Relaxed crystal structures

Rh6CdAs4 (P-6m2), relaxed in r2SCAN:
{"group": "P-6m2", "cell": {"a": 7.359, "c": 3.584}, "sites": [["Rh", "3j", 0.5333, 0.4667, 0], ["Rh", "3k", 0.1879, 0.8121, 0.5], ["Cd", "1a", 0, 0, 0], ["As", "1c", "1/3", "2/3", 0], ["As", "3k", 0.8097, 0.1903, 0.5]]}

MgRh6P4 (P-6m2), relaxed in PBE:
{"group": "P-6m2", "cell": {"a": 7.074, "c": 3.547}, "sites": [["Rh", "3j", 0.534, 0.466, 0], ["Rh", "3k", 0.1918, 0.8082, 0.5], ["Mg", "1a", 0, 0, 0], ["P", "1c", "1/3", "2/3", 0], ["P", "3k", 0.8123, 0.1877, 0.5]]}

SrRh4Ga6 (P-6m2), relaxed in r2SCAN:
{"group": "P-6m2", "cell": {"a": 7.356, "c": 3.906}, "sites": [["Ga", "3j", 0.5336, 0.4664, 0], ["Ga", "3k", 0.197, 0.803, 0.5], ["Sr", "1a", 0, 0, 0], ["Rh", "1c", "1/3", "2/3", 0], ["Rh", "3k", 0.7943, 0.2057, 0.5]]}

YRh4Al6 (P-6m2), relaxed in r2SCAN:
{"group": "P-6m2", "cell": {"a": 7.263, "c": 3.851}, "sites": [["Al", "3j", 0.5344, 0.4656, 0], ["Al", "3k", 0.1983, 0.8017, 0.5], ["Y", "1a", 0, 0, 0], ["Rh", "1c", "1/3", "2/3", 0], ["Rh", "3k", 0.7986, 0.2014, 0.5]]}

SrRh4Zn6 (P-6m2), relaxed in PBEsol:
{"group": "P-6m2", "cell": {"a": 7.08, "c": 4.064}, "sites": [["Zn", "3j", 0.5374, 0.4626, 0], ["Zn", "3k", 0.2054, 0.7946, 0.5], ["Sr", "1a", 0, 0, 0], ["Rh", "1c", "1/3", "2/3", 0], ["Rh", "3k", 0.7965, 0.2035, 0.5]]}

SrRh4Ge6 (P-6m2), relaxed in PBEsol:
{"group": "P-6m2", "cell": {"a": 7.46, "c": 3.764}, "sites": [["Ge", "3j", 0.5299, 0.4701, 0], ["Ge", "3k", 0.1939, 0.8061, 0.5], ["Sr", "1a", 0, 0, 0], ["Rh", "1c", "1/3", "2/3", 0], ["Rh", "3k", 0.793, 0.207, 0.5]]}

BaRh4Sn6 (P-6m2), relaxed in r2SCAN:
{"group": "P-6m2", "cell": {"a": 7.969, "c": 4.175}, "sites": [["Sn", "3j", 0.5324, 0.4676, 0], ["Sn", "3k", 0.1953, 0.8047, 0.5], ["Ba", "1a", 0, 0, 0], ["Rh", "1c", "1/3", "2/3", 0], ["Rh", "3k", 0.7896, 0.2104, 0.5]]}

SrRh4Ga3Ge3 (P-6m2), relaxed in r2SCAN:
{"group": "P-6m2", "cell": {"a": 7.297, "c": 3.96}, "sites": [["Ga", "3j", 0.5349, 0.4651, 0], ["Ge", "3k", 0.1957, 0.8043, 0.5], ["Sr", "1a", 0, 0, 0], ["Rh", "1c", "1/3", "2/3", 0], ["Rh", "3k", 0.7937, 0.2063, 0.5]]}

SrRh4Ga3Ge3 (P-6m2), relaxed in r2SCAN:
{"group": "P-6m2", "cell": {"a": 7.438, "c": 3.838}, "sites": [["Ge", "3j", 0.5294, 0.4706, 0], ["Ga", "3k", 0.1957, 0.8043, 0.5], ["Sr", "1a", 0, 0, 0], ["Rh", "1c", "1/3", "2/3", 0], ["Rh", "3k", 0.7913, 0.2087, 0.5]]}

Sc6Rh4Sn (P-6m2), relaxed in r2SCAN:
{"group": "P-6m2", "cell": {"a": 8.777, "c": 3.134}, "sites": [["Sc", "3j", 0.547, 0.453, 0], ["Sc", "3k", 0.1914, 0.8086, 0.5], ["Sn", "1a", 0, 0, 0], ["Rh", "1c", "1/3", "2/3", 0], ["Rh", "3k", 0.8376, 0.1624, 0.5]]}

LuRh6Ge4 (P-6m2), relaxed in r2SCAN:
{"group": "P-6m2", "cell": {"a": 7.158, "c": 3.775}, "sites": [["Rh", "3j", 0.5335, 0.4665, 0], ["Rh", "3k", 0.1974, 0.8026, 0.5], ["Lu", "1a", 0, 0, 0], ["Ge", "1c", "1/3", "2/3", 0], ["Ge", "3k", 0.8042, 0.1958, 0.5]]}
